Relaxed structures: amorphous Al48Si35La17 oxide

A learned potential made each cell by melting and quenching, and DFT then relaxed it at 0 K.

A cell of the glass, with its volume free (Al18La6O62Si13), relaxed in r2SCAN+rVV10:
99
Lattice="10.7539 0 0 0 10.7539 0 0 0 10.7539" pbc="T T T"
Al 1.962 6.901 0.102
O 1.904 2.982 0.298
O 5.016 10.598 0.347
Si 6.693 6.5 0.4
Si 2.641 4.338 0.708
La 2.8 0.559 0.884
O 2.974 8.007 1.03
Al 7.987 3.718 1.141
O 6.812 5.054 1.144
Al 6.492 0.94 1.239
O 9.52 4.849 1.166
O 9.726 0.169 1.399
O 4.087 4.057 1.38
O 1.783 5.481 1.523
O 6.223 7.473 1.605
O 5.107 1.728 1.978
O 7.722 2.125 1.979
O 7.091 10.175 2.047
Si 4.288 2.961 2.609
Si 3.317 7.826 2.6
Al 6.096 8.863 2.643
Al 8.776 10.263 2.626
O 1.518 10.551 2.678
Si 9.459 5.285 2.795
O 2.823 2.339 2.884
O 8.559 6.616 2.926
O 3.692 6.33 3.117
O 4.394 8.934 3.122
O 8.348 4.137 3.187
O 9.799 8.943 3.303
Al 1.831 5.833 3.364
O 1.786 7.761 3.359
O 0.102 5.458 3.486
La 6.196 5.71 3.46
Al 0.807 9.225 3.543
Al 8.23 2.409 3.832
O 4.906 3.747 3.863
O 8.45 0.396 4.1
O 6.954 8.323 4.116
Al 8.701 7.816 4.207
La 1.305 1.542 4.372
O 9.884 2.439 4.55
O 2.122 4.9 4.906
O 7.092 2.574 5.161
O 1.082 9.868 5.175
O 5.492 6.239 5.559
O 9.01 6.758 5.617
Si 8.271 10.615 5.645
O 8.966 9.136 5.792
O 6.677 10.622 6.025
La 4.367 4.296 6.191
Al 9.897 2.336 6.344
Si 1.279 4.965 6.319
La 5.463 8.322 6.275
O 10.504 4.45 6.429
Al 6.478 1.63 6.469
O 0.815 1.848 6.592
Si 1.787 9.795 6.626
O 2.96 0.177 6.675
O 8.942 0.858 6.671
O 2.87 8.503 6.676
O 4.725 1.899 6.754
O 1.285 6.518 6.842
Si 8.887 7.797 6.825
O 2.271 4.16 7.331
O 7.447 8.041 7.555
Si 2.46 7.261 7.659
Si 3.935 0.894 7.787
O 3.875 6.491 7.785
O 0.768 9.614 7.814
Al 9.437 4.679 7.866
O 7.784 5.12 7.917
O 6.975 2.242 8.033
O 9.42 2.901 7.987
O 9.744 7.667 8.208
O 5.085 10.575 8.37
O 5.12 4.188 8.554
Al 6.829 3.911 8.703
La 1.045 2.683 8.814
O 3.097 1.416 9.039
O 1.99 7.716 9.145
Al 8.332 1.907 9.179
Al 4.399 5.597 9.213
O 10.432 5 9.264
Al 8.144 8.259 9.262
Al 0.344 8.666 9.288
O 9.861 1.269 9.814
O 6.664 8.995 9.772
Si 5.935 10.392 9.786
O 9.402 9.407 9.869
O 5.606 6.475 10.008
O 7.085 0.799 10.202
O 7.795 3.359 10.158
O 2.913 5.397 10.178
O 0.918 10.146 10.446
O 8.19 6.85 10.451
Al 9.829 5.983 10.551
Si 10.133 10.664 10.641
O 0.221 7.303 10.744

A cell of the glass, with its volume free (Al18La6O62Si13), relaxed in r2SCAN+rVV10:
99
Lattice="10.7527 0 0 0 10.7527 0 0 0 10.7527" pbc="T T T"
Al 6.091 2.522 0.086
O 4.375 2.733 0.114
O 6.939 4.024 0.242
O 9.192 2.522 0.298
La 0.259 6.03 0.428
Si 9.397 9.695 0.351
O 2.524 9.399 0.524
O 8.973 8.185 0.668
La 3.727 6.889 0.973
Al 8.503 4.259 1.11
La 2.674 2.045 1.211
O 6.836 1.407 1.376
O 5.897 6.965 1.438
O 2.145 4.953 1.512
Al 8.684 1.591 1.714
O 9.347 10.629 1.703
O 8.162 5.953 1.775
O 0.83 7.861 1.859
O 10.235 4.474 1.984
O 4.271 0.708 2.097
Si 1.889 9.108 2.053
O 1.188 10.49 2.46
Si 5.766 0.939 2.571
Si 6.813 6.384 2.633
O 8.151 3.225 2.659
O 3.181 8.537 2.813
O 10.011 1.822 2.971
Si 2.495 4.874 3.108
Al 10.418 0.139 3.273
O 3.711 5.918 3.264
O 2.926 3.314 3.372
O 6.534 10.549 3.367
O 5.667 2.353 3.497
Al 9.849 3.59 3.466
O 6.336 5.15 3.549
La 9.736 7.486 3.505
O 7.17 7.669 3.612
Al 6.938 3.564 3.873
O 1.377 5.351 4.238
Al 6.483 9.129 4.34
O 9.368 9.82 4.287
Al 4.152 2.615 4.417
O 9.118 5.06 4.45
O 0.85 8.196 4.62
O 0.635 0.445 4.897
La 3.069 7.454 4.922
O 0.2 3.102 4.951
O 3.624 1.22 5.172
O 4.912 9.139 5.196
O 7.391 3.119 5.519
O 4.683 3.765 5.643
Al 0.839 9.588 5.652
Si 0.1 1.695 5.787
Al 0.82 4.58 5.779
O 7.3 9.392 5.899
Al 3.882 10.463 5.854
O 9.257 1.322 5.951
Si 8.903 5.48 6.042
O 9.24 7.129 6.001
Al 8.785 10.306 5.976
O 2.475 9.523 6.155
Al 6.223 4.128 6.598
O 2.141 4.473 6.822
O 10.192 4.894 6.791
O 7.494 5.32 6.793
O 10.155 9.414 6.819
Al 7.965 2.154 7.055
Al 3.666 3.872 7.111
O 5.689 7.438 7.111
Al 5.992 9.159 7.106
O 0.878 1.694 7.16
Si 9.93 7.824 7.338
O 4.913 10.674 7.315
O 0.725 7.301 7.459
O 7.815 0.424 7.623
O 6.228 2.645 7.603
O 3.254 7.026 7.566
O 4.921 4.986 7.731
O 3.469 2.404 8.116
Si 4.759 6.584 8.074
Al 5.03 1.482 8.175
O 8.946 2.809 8.347
Si 1.985 7.525 8.448
Al 1.703 2.115 8.601
O 9.111 7.587 8.659
O 2.079 9.117 8.749
O 6.606 9.226 8.811
Si 7.253 10.674 9.078
O 6.126 1.064 9.579
O 0.616 3.154 9.571
O 5.018 6.802 9.637
Si 9.721 3.267 9.652
O 1.99 0.802 9.786
O 2.001 6.719 9.833
Si 1.649 9.99 10.026
La 7.417 6.824 10.107
O 9.296 4.812 10.159
O 8.398 10.565 10.173
O 0.09 9.781 10.365

A cell of the glass, with its volume free (Al17La7O62Si13), relaxed in r2SCAN+rVV10:
99
Lattice="10.914 0 0 0 10.914 0 0 0 10.914" pbc="T T T"
O 1.597 3.823 0.018
O 4.151 0.728 0.705
Al 7.49 5.426 0.7
O 7.969 7.092 0.805
La 4.74 9.056 0.879
O 10.336 2.357 0.971
Si 8.699 2.701 1.038
O 6.042 4.751 1.239
O 8.688 4.324 1.445
Al 1.493 6.908 1.42
O 0.329 8.244 1.398
Si 2.009 3.95 1.599
Al 10.08 9.587 1.626
O 3.556 4.423 1.748
O 8.049 1.753 2.131
O 1.149 5.291 2.141
O 2.901 7.652 2.236
Si 7.694 7.782 2.228
O 1.797 2.526 2.271
Si 5.079 4.175 2.35
O 6.178 8.284 2.496
O 8.671 9.04 2.472
O 0.003 10.835 2.474
Al 4.115 0.915 2.553
Al 0.276 1.708 2.631
O 5.361 2.571 2.579
O 3.258 10.149 2.668
O 5.694 0.015 2.785
Al 6.681 1.445 3.121
O 7.901 6.531 3.282
La 9.912 5.12 3.414
Si 3.028 8.763 3.458
O 10.3 2.883 3.665
O 5.343 5.051 3.701
O 3.663 1.556 4.149
Al 0.5 10.38 4.125
O 1.568 8.889 4.264
O 0.91 1.074 4.377
Al 6.84 5.621 4.35
O 10.278 7.325 4.487
O 4.099 8.361 4.589
La 6.15 9.553 4.708
O 7.032 0.979 4.794
O 8.037 4.475 4.927
O 10.037 9.954 5.04
Al 0.116 2.4 5.217
Al 0.999 7.466 5.229
O 1.863 5.999 5.31
Si 3.362 2.422 5.453
O 1.779 3.008 5.58
Si 9.79 8.494 5.617
O 6.415 6.702 5.671
O 4.117 3.799 5.793
O 10.589 4.294 5.949
O 8.264 8.503 6.088
La 4.206 6.04 6.222
Al 1.419 4.564 6.258
O 10.029 1.753 6.53
Al 8.884 4.466 6.451
O 0.123 8.062 6.647
O 3.537 1.4 6.716
La 7.582 1.28 6.906
Al 7.576 7.138 6.927
O 8.879 6.027 7.219
O 6.292 10.224 7.247
O 1.139 0.359 7.361
O 3.196 9.836 7.466
Si 2.718 0.456 7.719
O 8.106 3.451 7.654
Si 10.66 1.001 7.856
O 1.883 4.887 7.878
O 3.218 7.305 8.13
O 5.278 5.366 8.239
O 9.443 10.878 8.202
O 6.791 7.508 8.398
La 0.038 6.27 8.565
Si 3.273 8.79 8.708
Si 6.073 10.151 8.854
O 0.084 1.952 9.078
O 3.002 0.921 9.238
O 5.621 0.756 9.341
Al 8.344 3.907 9.314
Si 6.123 6.323 9.251
O 10.19 8.255 9.318
O 4.778 9.233 9.361
Al 9.153 9.713 9.512
O 10.008 4.39 9.676
La 3.443 5.038 9.747
O 7.403 9.793 9.719
O 7.361 5.305 9.831
O 2.223 9.144 9.913
Si 4.299 1.429 10.13
O 4.379 3.011 10.123
Al 0.107 3.085 10.345
O 8.093 2.616 10.458
O 5.175 6.79 10.475
Al 0.609 8.622 10.494
O 1.398 6.773 10.584
O 10.21 10.077 10.881

A cell of the glass, with its volume free (Al18La6O62Si13), relaxed in r2SCAN+rVV10:
99
Lattice="11.05 0 0 0 11.05 0 0 0 11.05" pbc="T T T"
O 8.666 3.302 -0.001
O 6.285 1.767 0.121
Al 0.937 5.071 0.053
O 8.028 7.479 0.257
Si 0.657 8.223 0.391
O 10.551 9.341 0.364
O 10.462 1.095 0.647
O 0.17 6.653 0.559
Al 4.217 5.114 0.662
O 3.942 0.056 0.978
Al 9.948 2.737 1.086
O 0.095 3.981 1.121
O 6.005 8.66 1.057
O 8.018 10.504 1.109
Al 7.812 8.834 1.378
O 1.76 8.63 1.538
Al 4.877 9.81 1.649
La 1.547 0.266 1.782
Al 9.31 0.295 1.77
O 3.423 6.086 2.048
O 5.054 4.281 2.096
La 5.092 1.998 2.366
O 8.901 1.992 2.395
Al 2.711 7.6 2.588
O 2.787 2.033 2.654
O 8.322 8.26 2.908
O 3.958 8.838 2.953
O 10.336 10.655 3.014
O 5.497 10.691 3.114
Al 4.202 5.128 3.399
O 0.435 1.811 3.549
O 10.144 6.475 3.754
O 1.677 7.042 3.809
Al 1.823 2.925 3.927
Al 8.524 2.345 4.066
Si 8.929 7.473 4.108
O 0.884 4.452 4.19
Si 4.831 9.643 4.171
Si 10.698 0.569 4.271
O 6.763 2.231 4.305
Si 0.577 6.014 4.297
O 3.468 3.834 4.366
O 4.817 6.206 4.546
O 8.937 3.958 4.595
O 7.688 6.388 4.623
O 5.918 8.759 4.906
O 9.388 1.153 5.048
O 3.73 10.326 5.146
Al 6.044 7.089 5.252
O 0.632 10.891 5.29
O 9.231 8.439 5.372
Si 8.079 4.958 5.467
O 2.005 2.329 5.765
Si 6.49 2.592 5.901
O 0.515 6.36 5.923
Al 3.533 3.22 6.032
O 6.682 4.265 5.97
O 4.977 2.32 6.306
O 2.43 8.383 6.375
Al 1.218 0.918 6.526
Si 3.214 9.807 6.613
O 7.678 1.985 6.76
O 8.84 5.573 6.774
O 6.448 6.763 6.936
Si 1.161 7.532 6.88
Si 9.538 8.917 6.887
Al 9.12 1.149 7.271
O 0.042 8.631 7.279
O 9.273 10.431 7.277
O 10.918 1.637 7.438
O 3.16 4.257 7.388
O 4.573 9.465 7.426
O 2.316 10.908 7.38
La 0.786 4.272 7.489
Si 7.875 6.594 7.706
O 8.716 7.944 7.908
O 1.492 6.521 8.091
La 5.152 5.107 8.503
O 3.944 7.233 8.713
Si 4.738 8.677 8.826
O 7.575 5.774 9.043
O 8.809 1.267 9.095
O 6.344 3.041 9.096
O 6.234 8.325 9.253
O 4.261 1.273 9.429
Al 2.412 6.969 9.506
O 0.078 4.732 9.572
La 10.741 10.843 9.615
Al 7.7 2.224 10.042
O 1.439 8.301 10.022
O 3.991 9.473 9.997
Si 5.188 2.379 10.091
Al 3.43 0.027 10.279
O 1.727 0.306 10.5
O 4.303 3.612 10.662
O 2.584 5.597 10.654
La 9.131 5.565 10.762
O 5.39 6.063 10.81
Al 6.345 7.502 10.776

A cell of the glass, with its volume free (Al18La6O62Si13), relaxed in r2SCAN+rVV10:
99
Lattice="10.9507 0 0 0 10.9507 0 0 0 10.9507" pbc="T T T"
O 1.437 5.135 0.05
Al 0.774 3.524 0.112
O 1.872 2.184 0.313
La 4.279 1.689 0.531
O 6.682 9.984 0.728
O 2.52 7.192 0.762
O 0.302 0.058 1.047
La 4.568 8.225 0.98
O 5.642 5.886 1.188
O 10.378 3.558 1.286
Al 1.554 5.981 1.587
O 8.047 4.775 1.656
O 5.751 3.5 2.038
O 10.389 8.783 2.039
O 8.786 -0.001 2.099
Si 6.505 4.958 2.233
O 10.751 6.154 2.176
Si 10.326 10.41 2.162
Si 7.217 10.562 2.245
O 6.365 0.956 2.46
Al 9.729 4.61 2.566
O 4.019 9.512 2.652
O 2.283 5.03 2.786
Si 10.289 7.521 3.014
Al 5.651 2.258 3.331
O 3.957 1.739 3.377
O 6.982 9.462 3.367
O 8.826 7.286 3.533
O 10.866 10.829 3.625
O 6.348 5.641 3.705
O 8.714 4.614 4.039
O 0.45 7.654 4.211
Si 3.657 9.314 4.192
O 0.019 4.151 4.308
Al 1.744 4.49 4.313
Al 7.888 6.212 4.533
O 3.158 7.74 4.493
O 2.297 10.082 4.574
Si 0.989 0.034 4.802
O 1.64 1.572 4.817
Si 3.246 1.977 4.827
O 6.083 2.971 4.807
O 3.104 3.598 5.022
Al 6.55 9.165 5.022
Si 1.717 7.305 5.134
O 4.88 9.548 5.193
Si 9.728 4.346 5.454
O 1.981 5.772 5.482
O 6.978 7.495 5.484
La 4.664 5.322 5.746
O 8.929 2.963 5.932
O 9.126 5.884 5.959
O 4.006 1.348 6.078
Al 7.208 3.004 6.093
O 0.288 10.815 6.211
O 7.478 10.027 6.322
O 1.464 7.997 6.609
O 6.723 4.58 6.782
O 10.792 4.197 6.894
O 6.659 1.582 7.164
La 8.487 7.751 7.248
La 0.487 1.79 7.348
O 4.294 7.298 7.28
Si 7.538 0.198 7.51
Al 4.78 1.805 7.553
Al 2.957 8.404 7.556
O 4.537 3.599 7.724
O 3.093 10.067 7.781
O 9.057 0.591 7.943
Al 0.566 7.723 8.185
O 10.264 8.899 8.288
O 2.39 2.438 8.437
Si 10.338 4.709 8.375
Al 7.08 5.036 8.421
O 10.621 6.29 8.505
O 2.489 5.142 8.614
O 6.793 6.787 8.563
O 8.737 4.582 8.661
Si 3.247 3.744 8.757
Al 5.18 7.442 8.781
O 6.94 10.347 8.827
O 2.064 7.761 9.047
Al 10.008 10.452 9.037
O 4.711 1.025 9.126
Al 3.905 10.413 9.234
O 0.48 0.432 9.32
O 10.81 3.573 9.486
O 4.829 8.93 9.631
O 6.535 4.342 9.921
Al 2.488 6.3 10.015
O 4.367 6.377 9.951
O 3.949 3.737 10.318
O 8.961 10.218 10.388
Si 7.445 10.726 10.376
O 7.19 1.349 10.625
Al 5.138 4.993 10.699
Al 1.406 0.538 10.802
La 8.459 3.2 10.771
O 3.029 10.735 10.763

A cell of the glass, with its volume free (Al18La6O62Si13), relaxed in r2SCAN+rVV10:
99
Lattice="10.8682 0 0 0 10.8682 0 0 0 10.8682" pbc="T T T"
O 9.048 6.183 0.045
Al 3.008 7.254 0.15
Si 5.968 0.871 0.364
Al 8.079 10.179 0.69
O 2.734 3.47 0.879
Al 3.991 4.799 0.96
O 4.579 0.924 1.138
Al 2.793 1.639 1.145
La 10.644 7.751 1.133
O 7.263 0.962 1.407
O 9.697 10.533 1.401
O 7.371 3.715 1.538
O 2.031 7.985 1.486
O 7.161 8.894 1.513
O 1.034 1.402 1.593
O 3.806 6.379 1.745
La 0.53 3.896 2.018
O 6.544 6.492 1.966
Si 10.563 0.765 2.21
O 9.65 2.132 2.418
Al 7.92 2.251 2.455
O 4.833 4.107 2.612
Al 6.457 4.857 2.569
Si 6.451 7.992 2.628
O 10.483 5.778 2.665
Al 3.27 7.829 2.751
O 3.203 1.956 2.944
O 4.967 8.471 2.986
O 10.208 8.435 3.358
O 2.742 9.536 3.383
Si 3.736 3.33 3.61
La 4.44 0.064 3.73
O 0.025 0.174 3.683
O 2.436 4.33 3.73
O 6.701 10.712 3.922
O 7.4 8.1 3.969
O 7.448 2.568 4.099
O 7.259 5.127 4.087
O 2.665 7.249 4.418
Si 10.43 9.662 4.386
La 9.46 6.5 4.619
Si 7.449 9.581 4.723
Al 2.252 5.615 4.924
Al 2.256 8.941 4.943
O 4.481 2.852 4.969
Si 7.592 3.855 5.047
O 8.982 9.909 5.104
O 0.643 9.201 5.48
O 0.684 5.663 5.695
O 8.978 4.235 5.799
O 3.294 10.088 5.854
O 3.519 5.034 6.053
O 6.662 9.331 6.145
O 6.681 3.86 6.418
Al 4.907 3.556 6.548
O 8.227 7.086 6.626
Si 7.483 8.345 7.221
Al 0.404 5.815 7.417
Si 3.165 10.374 7.441
Al 8.376 4.171 7.553
Si 3.5 5.645 7.584
O 3.929 7.149 7.585
O 0.259 7.5 7.742
O 2.345 0.856 7.76
O 5.062 2.225 7.77
O 8.414 9.539 7.853
O 8.679 2.412 7.957
La 6.733 0.573 8.08
O 4.65 4.618 8.107
O 1.964 5.272 8.146
O 2.471 9.077 8.116
O 4.645 10.162 8.108
O 9.96 4.914 8.189
O 6.361 8.035 8.364
Al 4.596 8.397 8.623
Si 1.099 8.438 8.736
O 0.34 2.021 9.11
Si 1.937 1.585 9.156
O 2.819 3.021 9.184
O 7.601 4.671 9.174
O 0.271 9.749 9.154
Al 9.457 9.805 9.194
Si 9.576 2.025 9.277
Al 4.707 3.244 9.254
O 8.965 0.575 9.668
Al 1.983 4.493 9.848
Al 9.633 4.871 9.957
O 1.507 7.555 10.006
O 6.168 2.112 10.112
O 4.453 8.011 10.302
O 2.491 0.843 10.436
O 9.093 3.12 10.427
O 3.188 5.577 10.388
O 6.534 10.485 10.373
La 7.023 7.154 10.468
O 8.779 8.876 10.488
Al 7.125 3.656 10.592
O 0.431 4.649 10.593
O 5.364 4.278 10.723
